Relaxed structures: Ag3Sn with Co on 7 of 18 Ag sites

The cell and atoms relaxed within their starting symmetry. The learned potential PET-MAD chose the sites of any additives.

The crystal (Ag11Co7Sn6), relaxed in r2SCAN:
24
Lattice="6.6756 -0.013 -0.0105 3.0544 6.801 0.0616 0.5226 1.6357 8.9509" pbc="T T T"
Ag 4.233 5.024 0.251
Ag 2.181 3.025 0.395
Sn 6.034 2.831 0.857
Ag 3.959 0.926 1.187
Ag 1.205 0.663 1.753
Sn 8.825 5.616 2.252
Ag 3.937 3.436 2.743
Ag 6.01 5.365 2.652
Ag 7.812 3.157 3.237
Ag 5.728 1.302 3.594
Sn 2.863 0.997 4.206
Co 3.87 6.049 4.344
Co 7.795 5.921 5.097
Sn 5.817 3.851 5.178
Ag 2.86 3.719 5.388
Co 0.787 1.668 5.77
Co 4.893 1.378 6.148
Co 5.735 6.426 6.533
Sn 3.067 6.147 6.87
Co 7.38 4.597 7.155
Co 4.903 4.199 7.627
Sn 2.818 2.228 7.723
Ag 6.617 2.06 8.246
Ag 7.591 6.898 8.694
